Relaxed structures: P21/c Ca3WO6(001) on I4/mcm SrS2(112)

3 cells of Ca3WO6(001) on 2 of SrS2(112), with [010] along [11-1]; the film is strained by +4.3% and −0.9% in the plane and −0.9% along its normal. The learned potential PET-MAD placed the film on the substrate, for up to three pairs of terminations. DFT then relaxed up to 6 Å on each side of the interface, with the rest of the substrate held and the rest of the film rigid, and the same atoms of each slab alone.

The interface (45 Ca, 90 O, 56 S, 28 Sr and 15 W atoms), relaxed in r2SCAN+rVV10:
234
Lattice="5.7617 0 0 0 17.2615 0 0 0 53.76" pbc="T T F"
S 4.644 6.473 7.389
S 4.644 15.104 7.389
S 3.701 1.102 8.112
S 3.706 3.219 8.112
S 3.701 9.733 8.112
S 3.706 11.85 8.112
Sr 0.785 4.351 8.206
Sr 0.781 8.599 8.208
Sr 0.785 12.982 8.206
Sr 0.781 17.229 8.208
S 3.04 6.478 8.754
S 3.04 15.109 8.754
S 1.259 2.158 10.285
S 1.259 10.789 10.285
Sr 3.385 0.006 10.969
Sr 3.382 4.313 10.968
S 0.512 5.419 10.992
S 0.517 7.526 10.992
Sr 3.385 8.637 10.969
Sr 3.382 12.944 10.968
S 0.512 14.05 10.992
S 0.517 16.156 10.992
S 5.45 2.159 11.698
S 5.45 10.79 11.698
S 3.808 6.473 13.146
S 3.808 15.104 13.146
Sr 0.14 0 13.843
S 3.021 1.106 13.843
S 3.021 3.209 13.843
Sr 0.14 4.315 13.843
Sr 0.14 8.631 13.843
S 3.021 9.737 13.843
S 3.021 11.84 13.843
Sr 0.14 12.946 13.843
S 2.234 6.473 14.539
S 2.234 15.104 14.539
S 0.576 2.158 16.006
S 0.576 10.788 16.006
Sr 2.67 0 16.702
Sr 2.67 4.315 16.702
S 5.551 5.422 16.702
S 5.551 7.524 16.702
Sr 2.67 8.631 16.702
Sr 2.67 12.946 16.702
S 5.551 14.053 16.702
S 5.551 16.155 16.702
S 4.763 2.158 17.399
S 4.763 10.788 17.399
S 3.106 6.473 18.865
S 3.106 15.104 18.865
Sr 5.199 0 19.561
S 2.319 1.106 19.561
S 2.319 3.209 19.561
Sr 5.199 4.315 19.561
Sr 5.199 8.631 19.561
S 2.319 9.737 19.561
S 2.319 11.84 19.561
Sr 5.199 12.946 19.561
S 1.531 6.473 20.258
S 1.531 15.104 20.258
S 5.657 2.146 21.698
S 5.615 10.78 21.752
S 4.851 7.497 22.349
Sr 1.962 4.28 22.423
S 4.843 5.39 22.395
Sr 1.95 8.61 22.432
Sr 1.942 12.967 22.433
S 4.821 14.084 22.4
S 4.829 16.192 22.438
Sr 1.966 0.002 22.462
S 4.072 2.169 23.087
S 4.019 10.796 23.139
S 2.43 6.372 24.474
S 2.337 15.161 24.658
Sr 4.499 8.506 25.14
Sr 4.505 12.997 25.203
Sr 4.604 0.216 25.289
Sr 4.572 4.217 25.268
S 1.563 11.83 25.283
S 1.696 1.102 25.371
S 1.658 3.214 25.352
S 1.544 9.709 25.433
S 0.819 6.459 25.82
S 0.697 15.194 26.001
O 4.439 2.233 26.893
O 3.998 7.564 27.314
O 3.763 13.065 27.485
Ca 1.851 11.14 28.133
Ca 1.906 5.481 28.287
Ca 1.692 16.733 28.259
O 0.581 1.425 28.632
W 4.915 2.587 28.585
O 0.421 12.852 28.659
O 0.462 7.146 28.836
W 4.754 8.255 28.776
W 4.682 13.909 28.786
O 3.567 3.956 28.899
O 0.255 9.648 28.936
O 3.407 15.356 28.943
O 0.376 3.932 28.964
O 3.456 9.667 29.017
O 0.177 15.314 29.11
O 4.113 1.635 30.003
Ca 1.984 2.585 30.3
O 4.045 7.406 30.266
O 4.09 13.141 30.332
Ca 1.897 8.397 30.353
Ca 1.837 14.027 30.372
Ca 4.96 5.239 30.546
Ca 4.94 10.957 30.546
O 1.524 0.039 30.643
Ca 4.852 16.721 30.553
O 1.613 5.826 30.664
O 1.553 11.598 30.654
O 0.667 3.632 31.94
O 3.344 4.206 31.924
O 3.312 9.972 31.932
O 3.315 15.712 31.929
O 0.627 9.404 31.965
O 0.655 15.118 32.017
Ca 4.569 2.346 32.429
W 1.746 5.216 32.42
W 1.735 10.982 32.422
W 1.722 16.714 32.412
Ca 4.539 8.1 32.473
Ca 4.539 13.86 32.493
O 2.779 0.993 32.869
O 2.775 6.739 32.935
O 2.761 12.506 32.922
O 0.11 0.399 32.965
O 0.11 6.153 32.965
O 0.11 11.907 32.965
O 1.999 4.532 34.201
O 1.999 10.286 34.201
O 1.999 16.04 34.201
Ca 1.395 2.253 34.359
Ca 4.27 5.277 34.425
Ca 1.395 8.007 34.359
Ca 4.27 11.031 34.425
Ca 1.395 13.761 34.359
Ca 4.27 16.785 34.425
O 4.878 2.996 34.576
O 4.878 8.749 34.576
O 4.878 14.503 34.576
O 2.978 1.39 35.831
O 2.978 7.144 35.831
O 2.978 12.898 35.831
O 5.592 0.758 35.955
O 5.592 6.512 35.955
O 5.592 12.265 35.955
W 4.579 2.346 36.365
Ca 1.697 5.22 36.364
W 4.579 8.1 36.365
Ca 1.697 10.974 36.364
W 4.579 13.854 36.365
Ca 1.697 16.727 36.364
O 3.57 3.934 36.774
O 3.57 9.687 36.774
O 3.57 15.441 36.774
O 0.42 3.299 36.899
O 0.42 9.052 36.899
O 0.42 14.806 36.899
O 4.281 1.697 38.153
O 4.281 7.451 38.153
O 4.281 13.204 38.153
Ca 4.886 5.172 38.307
Ca 4.886 10.926 38.307
Ca 4.886 16.68 38.307
Ca 2.002 2.432 38.368
Ca 2.002 8.186 38.368
Ca 2.002 13.94 38.368
O 1.397 0.156 38.529
O 1.397 5.91 38.529
O 1.397 11.663 38.529
O 3.286 4.288 39.762
O 3.286 10.042 39.762
O 3.286 15.796 39.762
O 0.666 3.672 39.893
O 0.666 9.426 39.893
O 0.666 15.18 39.893
Ca 4.579 2.371 40.314
W 1.699 5.245 40.314
Ca 4.579 8.125 40.314
W 1.699 10.999 40.314
Ca 4.579 13.879 40.314
W 1.699 16.753 40.314
O 2.73 1.068 40.734
O 2.73 6.822 40.734
O 2.73 12.575 40.734
O 0.11 0.451 40.863
O 0.11 6.204 40.863
O 0.11 11.958 40.863
O 2.002 4.586 42.088
O 2.002 10.34 42.088
O 2.002 16.094 42.088
Ca 1.385 2.319 42.257
Ca 4.277 5.327 42.316
Ca 1.385 8.073 42.257
Ca 4.277 11.081 42.316
Ca 1.385 13.827 42.257
Ca 4.277 16.835 42.316
O 4.86 3.048 42.447
O 4.86 8.802 42.447
O 4.86 14.555 42.447
O 2.913 1.551 43.83
O 2.913 7.305 43.83
O 2.913 13.059 43.83
O 5.54 0.833 43.887
O 5.54 6.587 43.887
O 5.54 12.341 43.887
W 4.588 2.498 44.275
Ca 1.719 5.246 44.272
W 4.588 8.252 44.275
Ca 1.719 11 44.272
W 4.588 14.006 44.275
Ca 1.719 16.754 44.272
O 3.679 4.148 44.595
O 3.679 9.902 44.595
O 3.679 15.655 44.595
O 0.483 3.338 44.726
O 0.483 9.092 44.726
O 0.483 14.846 44.726
Ca 1.972 2.156 46.004
Ca 4.982 5.535 45.99
Ca 1.972 7.91 46.004
Ca 4.982 11.289 45.99
Ca 1.972 13.664 46.004
Ca 4.982 17.043 45.99
O 4.286 1.948 46.069
O 4.286 7.702 46.069
O 4.286 13.456 46.069
O 1.334 0.144 46.362
O 1.334 5.898 46.362
O 1.334 11.652 46.362

The strained slab of P21/c Ca3WO6(001) alone (45 Ca, 90 O and 15 W atoms), relaxed in r2SCAN+rVV10:
150
Lattice="5.7617 0 0 0 17.2615 0 0 0 32" pbc="T T F"
O 3.201 1.411 6.725
O 3.2 7.165 6.725
O 3.201 12.919 6.725
O 0.016 0.854 7.242
O 0.017 6.608 7.242
O 0.017 12.362 7.242
Ca 1.852 5.261 7.275
Ca 1.852 11.015 7.275
Ca 1.852 16.769 7.275
W 4.562 2.15 7.66
W 4.562 7.904 7.66
W 4.562 13.658 7.66
O 0.253 3.434 7.84
O 0.253 9.188 7.84
O 0.253 14.942 7.84
O 3.444 3.749 7.949
O 3.444 9.503 7.949
O 3.444 15.257 7.949
O 4.199 1.516 9.32
Ca 1.878 2.469 9.301
Ca 4.941 5.003 9.306
O 4.199 7.269 9.32
Ca 1.878 8.223 9.301
Ca 4.941 10.757 9.306
O 4.199 13.023 9.32
Ca 1.878 13.977 9.301
Ca 4.941 16.511 9.306
O 1.488 0.08 9.524
O 1.488 5.834 9.524
O 1.488 11.588 9.524
O 3.29 4.216 10.832
O 3.29 9.97 10.832
O 3.29 15.723 10.832
O 0.632 3.632 10.878
O 0.632 9.386 10.878
O 0.632 15.14 10.878
W 1.714 5.207 11.33
W 1.714 10.961 11.33
W 1.714 16.715 11.33
Ca 4.544 2.324 11.407
Ca 4.544 8.078 11.407
Ca 4.544 13.831 11.407
O 2.723 1.003 11.802
O 2.723 6.757 11.802
O 2.723 12.511 11.802
O 0.107 0.395 11.886
O 0.107 6.149 11.886
O 0.107 11.903 11.886
O 1.996 4.528 13.122
O 1.996 10.282 13.122
O 1.996 16.035 13.122
Ca 1.391 2.249 13.28
Ca 4.267 5.273 13.346
Ca 1.391 8.003 13.28
Ca 4.267 11.027 13.346
Ca 1.391 13.756 13.28
Ca 4.267 16.781 13.346
O 4.875 2.991 13.497
O 4.875 8.745 13.497
O 4.875 14.499 13.497
O 2.974 1.386 14.752
O 2.974 7.14 14.752
O 2.974 12.894 14.752
O 5.588 0.754 14.876
O 5.588 6.508 14.876
O 5.588 12.261 14.876
W 4.576 2.342 15.286
Ca 1.694 5.216 15.285
W 4.576 8.096 15.286
Ca 1.694 10.969 15.285
W 4.576 13.85 15.286
Ca 1.694 16.723 15.285
O 3.566 3.929 15.695
O 3.566 9.683 15.695
O 3.566 15.437 15.695
O 0.416 3.294 15.82
O 0.416 9.048 15.82
O 0.416 14.802 15.82
O 4.277 1.693 17.074
O 4.277 7.447 17.074
O 4.277 13.2 17.074
Ca 4.883 5.168 17.228
Ca 4.883 10.922 17.228
Ca 4.883 16.676 17.228
Ca 1.998 2.428 17.289
Ca 1.998 8.182 17.289
Ca 1.998 13.936 17.289
O 1.394 0.151 17.45
O 1.394 5.905 17.45
O 1.394 11.659 17.45
O 3.283 4.284 18.683
O 3.283 10.038 18.683
O 3.283 15.791 18.683
O 0.662 3.668 18.814
O 0.662 9.422 18.814
O 0.662 15.175 18.814
Ca 4.575 2.367 19.235
W 1.695 5.241 19.235
Ca 4.575 8.121 19.235
W 1.695 10.995 19.235
Ca 4.575 13.874 19.235
W 1.695 16.748 19.235
O 2.727 1.064 19.655
O 2.727 6.817 19.655
O 2.727 12.571 19.655
O 0.107 0.446 19.784
O 0.107 6.2 19.784
O 0.107 11.954 19.784
O 1.999 4.582 21.009
O 1.999 10.336 21.009
O 1.999 16.09 21.009
Ca 1.381 2.315 21.178
Ca 4.274 5.323 21.237
Ca 1.381 8.069 21.178
Ca 4.274 11.077 21.237
Ca 1.381 13.823 21.178
Ca 4.274 16.83 21.237
O 4.856 3.044 21.368
O 4.856 8.797 21.368
O 4.856 14.551 21.368
O 5.537 0.829 22.808
O 2.909 1.547 22.751
O 5.537 6.583 22.808
O 2.909 7.301 22.751
O 5.537 12.337 22.808
O 2.909 13.055 22.751
W 4.585 2.494 23.196
Ca 1.716 5.242 23.193
W 4.585 8.248 23.196
Ca 1.716 10.996 23.193
W 4.585 14.002 23.196
Ca 1.716 16.75 23.193
O 3.676 4.144 23.516
O 3.676 9.898 23.516
O 3.676 15.651 23.516
O 0.48 3.334 23.647
O 0.48 9.088 23.647
O 0.48 14.842 23.647
Ca 1.968 2.152 24.925
Ca 4.978 5.531 24.911
Ca 1.968 7.906 24.925
Ca 4.978 11.285 24.911
Ca 1.968 13.66 24.925
Ca 4.978 17.039 24.911
O 4.282 1.944 24.99
O 4.282 7.698 24.99
O 4.282 13.452 24.99
O 1.331 0.14 25.283
O 1.331 5.894 25.283
O 1.331 11.648 25.283

The interface (45 Ca, 90 O, 56 S, 28 Sr and 15 W atoms), relaxed in r2SCAN+rVV10:
234
Lattice="5.7617 0 0 0 17.2615 0 0 0 53.76" pbc="T T F"
S 4.644 6.473 7.398
S 4.644 15.104 7.398
S 3.701 1.102 8.122
S 3.706 3.219 8.121
S 3.701 9.733 8.122
S 3.706 11.85 8.121
Sr 0.785 4.351 8.216
Sr 0.781 8.599 8.217
Sr 0.785 12.982 8.216
Sr 0.781 17.229 8.217
S 3.04 6.478 8.763
S 3.04 15.109 8.763
S 1.259 2.158 10.294
S 1.259 10.789 10.294
Sr 3.385 0.006 10.978
Sr 3.382 4.313 10.977
S 0.512 5.419 11.002
S 0.517 7.526 11.001
Sr 3.385 8.637 10.978
Sr 3.382 12.944 10.977
S 0.512 14.05 11.002
S 0.517 16.156 11.001
S 5.45 2.159 11.707
S 5.45 10.79 11.707
S 3.808 6.473 13.155
S 3.808 15.104 13.155
Sr 0.14 0 13.852
S 3.021 1.106 13.852
S 3.021 3.209 13.852
Sr 0.14 4.315 13.852
Sr 0.14 8.631 13.852
S 3.021 9.737 13.852
S 3.021 11.84 13.852
Sr 0.14 12.946 13.852
S 2.234 6.473 14.549
S 2.234 15.104 14.549
S 0.576 2.158 16.015
S 0.576 10.788 16.015
Sr 2.67 0 16.711
Sr 2.67 4.315 16.711
S 5.551 5.422 16.711
S 5.551 7.524 16.711
Sr 2.67 8.631 16.711
Sr 2.67 12.946 16.711
S 5.551 14.053 16.711
S 5.551 16.155 16.711
S 4.763 2.158 17.408
S 4.763 10.788 17.408
S 3.106 6.473 18.874
S 3.106 15.104 18.874
Sr 5.199 0 19.571
S 2.319 1.106 19.571
S 2.319 3.209 19.571
Sr 5.199 4.315 19.571
Sr 5.199 8.631 19.571
S 2.319 9.737 19.571
S 2.319 11.84 19.571
Sr 5.199 12.946 19.571
S 1.531 6.473 20.267
S 1.531 15.104 20.267
S 5.655 2.173 21.713
S 5.619 10.777 21.758
S 4.838 5.438 22.34
Sr 1.943 4.306 22.369
S 4.823 7.543 22.398
S 4.864 14.064 22.425
S 4.854 16.175 22.447
Sr 1.989 17.216 22.439
Sr 1.925 8.672 22.479
Sr 2.002 12.955 22.467
S 4.048 2.162 23.077
S 4.049 10.781 23.181
S 2.393 6.422 24.41
S 2.429 15.179 24.817
Sr 4.486 4.362 25.032
S 1.694 1.18 25.195
Sr 4.593 0.245 25.339
S 1.717 11.813 25.266
Sr 4.675 12.875 25.313
S 1.578 3.282 25.408
Sr 4.438 8.431 25.358
S 1.429 9.725 25.562
S 0.749 6.544 25.713
S 0.665 15.076 25.973
O 4.595 1.146 27.6
O 4.493 7.268 27.599
O 4.518 12.728 27.685
Ca 2.46 1.809 27.946
Ca 2.356 13.457 27.922
Ca 2.327 7.598 28.097
O 1.867 5.365 28.186
Ca 5.377 10.742 28.239
O 1.882 16.948 28.232
Ca 5.345 5.279 28.302
O 1.778 11.339 28.302
Ca 5.424 16.427 28.35
O 3.825 3.873 29.317
O 3.684 9.643 29.332
O 3.734 15.295 29.371
O 1.089 8.988 29.48
O 1.127 14.701 29.546
O 1.241 3.112 29.559
Ca 5.032 1.961 29.821
W 2.209 4.732 29.891
Ca 4.936 7.848 29.907
Ca 4.978 13.429 29.873
W 2.203 16.283 29.936
W 2.14 10.589 29.956
O 3.197 6.368 30.299
O 3.229 0.59 30.377
O 0.516 5.768 30.368
O 0.519 17.254 30.438
O 0.447 11.477 30.49
O 3.165 12.107 30.475
O 2.451 4.181 31.719
O 2.403 9.867 31.737
O 2.441 15.67 31.748
Ca 1.817 1.882 31.836
Ca 1.799 7.62 31.845
Ca 4.734 4.928 31.95
Ca 1.796 13.425 31.877
Ca 4.674 10.696 32.014
Ca 4.721 16.436 31.982
O 5.301 2.629 32.056
O 5.297 8.392 32.073
O 5.293 14.141 32.071
O 3.409 1.048 33.332
O 3.409 6.801 33.332
O 3.409 12.555 33.332
O 0.261 0.415 33.456
O 0.261 6.169 33.456
O 0.261 11.923 33.456
W 5.011 2.003 33.866
Ca 2.129 4.877 33.865
W 5.011 7.757 33.866
Ca 2.129 10.631 33.865
W 5.011 13.511 33.866
Ca 2.129 16.385 33.865
O 4.001 3.591 34.275
O 4.001 9.345 34.275
O 4.001 15.099 34.275
O 0.851 2.956 34.4
O 0.851 8.71 34.4
O 0.851 14.463 34.4
O 4.712 1.354 35.654
O 4.712 7.108 35.654
O 4.712 12.862 35.654
Ca 5.317 4.83 35.808
Ca 5.317 10.583 35.808
Ca 5.317 16.337 35.808
Ca 2.433 2.09 35.869
Ca 2.433 7.843 35.869
Ca 2.433 13.597 35.869
O 1.829 5.567 36.03
O 1.829 11.321 36.03
O 1.829 17.074 36.03
O 3.718 3.945 37.263
O 3.718 9.699 37.263
O 3.718 15.453 37.263
O 1.097 3.329 37.394
O 1.097 9.083 37.394
O 1.097 14.837 37.394
Ca 5.011 2.028 37.815
W 2.13 4.902 37.815
Ca 5.011 7.782 37.815
W 2.13 10.656 37.815
Ca 5.011 13.536 37.815
W 2.13 16.41 37.815
O 3.162 0.725 38.235
O 3.162 6.479 38.235
O 3.162 12.233 38.235
O 0.542 0.108 38.364
O 0.542 5.862 38.364
O 0.542 11.616 38.364
O 2.431 4.24 39.6
O 2.431 9.994 39.6
O 2.431 15.748 39.6
Ca 1.826 1.961 39.758
Ca 4.702 4.986 39.824
Ca 1.826 7.715 39.758
Ca 4.702 10.739 39.824
Ca 1.826 13.469 39.758
Ca 4.702 16.493 39.824
O 5.31 2.704 39.975
O 5.31 8.458 39.975
O 5.31 14.212 39.975
O 3.409 1.099 41.23
O 3.409 6.853 41.23
O 3.409 12.606 41.23
O 0.261 0.466 41.354
O 0.261 6.22 41.354
O 0.261 11.974 41.354
Ca 2.097 4.912 41.698
Ca 2.097 10.666 41.698
Ca 2.097 16.42 41.698
W 5.024 2.036 41.779
W 5.024 7.79 41.779
W 5.024 13.544 41.779
O 3.956 3.621 42.222
O 3.956 9.374 42.222
O 3.956 15.128 42.222
O 0.847 3.014 42.259
O 0.847 8.767 42.259
O 0.847 14.521 42.259
O 4.788 1.43 43.586
O 4.788 7.184 43.586
O 4.788 12.938 43.586
Ca 2.49 2.254 43.805
Ca 5.185 4.804 43.802
O 1.747 5.744 43.782
Ca 2.49 8.008 43.805
Ca 5.185 10.557 43.802
O 1.747 11.498 43.782
Ca 2.49 13.761 43.805
Ca 5.185 16.311 43.802
O 1.747 17.252 43.782
O 0.993 3.506 45.151
O 0.993 9.26 45.151
O 0.993 15.014 45.151
O 3.566 3.831 45.27
O 3.566 9.585 45.27
O 3.566 15.339 45.27
W 2.109 5.108 45.443
W 2.109 10.862 45.443
W 2.109 16.616 45.443
Ca 5.161 1.999 45.83
Ca 5.161 7.753 45.83
Ca 5.161 13.506 45.83
O 3.311 0.657 45.877
O 3.311 6.411 45.877
O 3.311 12.165 45.877
O 0.736 0.093 46.364
O 0.736 5.847 46.364
O 0.736 11.601 46.364

The strained slab of P21/c Ca3WO6(001) alone (45 Ca, 90 O and 15 W atoms), relaxed in r2SCAN+rVV10:
150
Lattice="5.7617 0 0 0 17.2615 0 0 0 32" pbc="T T F"
O 4.646 1.334 6.735
O 4.646 7.089 6.735
O 4.646 12.842 6.735
O 1.835 5.316 7.025
O 1.835 11.07 7.026
O 1.835 16.824 7.025
Ca 2.543 1.721 7.103
Ca 5.292 5.082 7.081
Ca 2.543 7.475 7.103
Ca 5.292 10.835 7.081
Ca 2.543 13.229 7.103
Ca 5.292 16.588 7.082
O 3.794 3.906 8.358
O 3.794 9.66 8.358
O 3.793 15.413 8.358
O 1.228 3.106 8.488
O 1.228 8.859 8.488
O 1.228 14.613 8.488
Ca 5.036 1.994 8.814
W 2.14 4.754 8.816
Ca 5.036 7.748 8.815
W 2.14 10.508 8.816
Ca 5.036 13.501 8.815
W 2.14 16.262 8.816
O 3.092 0.661 9.206
O 3.092 6.415 9.206
O 3.091 12.169 9.207
O 0.467 5.693 9.27
O 0.467 11.447 9.27
O 0.467 17.201 9.27
O 2.412 4.199 10.643
O 2.412 9.953 10.643
O 2.412 15.706 10.643
Ca 1.829 1.923 10.779
Ca 4.699 4.916 10.847
Ca 1.829 7.677 10.779
Ca 4.698 10.669 10.847
Ca 1.829 13.431 10.779
Ca 4.699 16.423 10.847
O 5.313 2.648 10.992
O 5.313 8.401 10.992
O 5.313 14.155 10.992
O 3.412 1.047 12.242
O 3.412 6.801 12.242
O 3.412 12.555 12.242
O 0.265 0.415 12.365
O 0.265 6.168 12.365
O 0.265 11.922 12.365
W 5.014 2.003 12.775
Ca 2.132 4.877 12.775
W 5.014 7.757 12.775
Ca 2.132 10.63 12.775
W 5.014 13.511 12.775
Ca 2.132 16.384 12.775
O 4.004 3.59 13.185
O 4.004 9.344 13.185
O 4.004 15.098 13.185
O 0.855 2.955 13.309
O 0.855 8.709 13.309
O 0.855 14.463 13.309
O 4.715 1.353 14.563
O 4.715 7.107 14.563
O 4.715 12.861 14.563
Ca 5.321 4.829 14.718
Ca 5.321 10.583 14.718
Ca 5.321 16.337 14.718
Ca 2.437 2.089 14.778
Ca 2.437 7.843 14.778
Ca 2.437 13.597 14.778
O 1.832 5.566 14.94
O 1.832 11.32 14.94
O 1.832 17.074 14.94
O 3.721 3.945 16.172
O 3.721 9.698 16.172
O 3.721 15.452 16.172
O 1.1 3.329 16.304
O 1.1 9.082 16.304
O 1.1 14.836 16.304
Ca 5.014 2.028 16.724
W 2.133 4.902 16.725
Ca 5.014 7.782 16.724
W 2.133 10.655 16.725
Ca 5.014 13.535 16.724
W 2.133 16.409 16.725
O 3.165 0.725 17.145
O 3.165 6.478 17.145
O 3.165 12.232 17.145
O 0.545 0.107 17.274
O 0.545 5.861 17.274
O 0.545 11.615 17.274
O 2.434 4.24 18.51
O 2.434 9.994 18.51
O 2.434 15.747 18.51
Ca 1.829 1.961 18.668
Ca 4.705 4.985 18.733
Ca 1.829 7.715 18.668
Ca 4.705 10.739 18.733
Ca 1.829 13.468 18.668
Ca 4.705 16.493 18.733
O 5.313 2.703 18.885
O 5.313 8.457 18.885
O 5.313 14.211 18.885
O 3.412 1.098 20.14
O 3.412 6.852 20.14
O 3.412 12.606 20.14
O 0.265 0.466 20.263
O 0.265 6.22 20.263
O 0.265 11.973 20.263
Ca 2.1 4.912 20.608
Ca 2.1 10.666 20.608
Ca 2.1 16.42 20.608
W 5.028 2.036 20.689
W 5.028 7.79 20.689
W 5.028 13.543 20.689
O 3.959 3.62 21.132
O 3.959 9.374 21.132
O 3.959 15.128 21.132
O 0.851 3.013 21.169
O 0.851 8.767 21.169
O 0.851 14.521 21.169
O 4.791 1.43 22.496
O 4.791 7.184 22.496
O 4.791 12.938 22.496
Ca 2.493 2.253 22.715
Ca 5.188 4.803 22.712
O 1.75 5.744 22.692
Ca 2.493 8.007 22.715
Ca 5.188 10.557 22.712
O 1.75 11.498 22.692
Ca 2.493 13.761 22.715
Ca 5.188 16.311 22.712
O 1.75 17.251 22.692
O 0.997 3.506 24.061
O 0.997 9.259 24.061
O 0.997 15.013 24.061
O 3.569 3.831 24.18
O 3.569 9.585 24.18
O 3.569 15.338 24.18
W 2.112 5.108 24.353
W 2.112 10.861 24.353
W 2.112 16.615 24.353
Ca 5.164 1.998 24.74
Ca 5.164 7.752 24.74
Ca 5.164 13.506 24.74
O 3.314 0.656 24.787
O 3.314 6.41 24.787
O 3.314 12.164 24.787
O 0.739 0.093 25.274
O 0.739 5.847 25.274
O 0.739 11.6 25.274
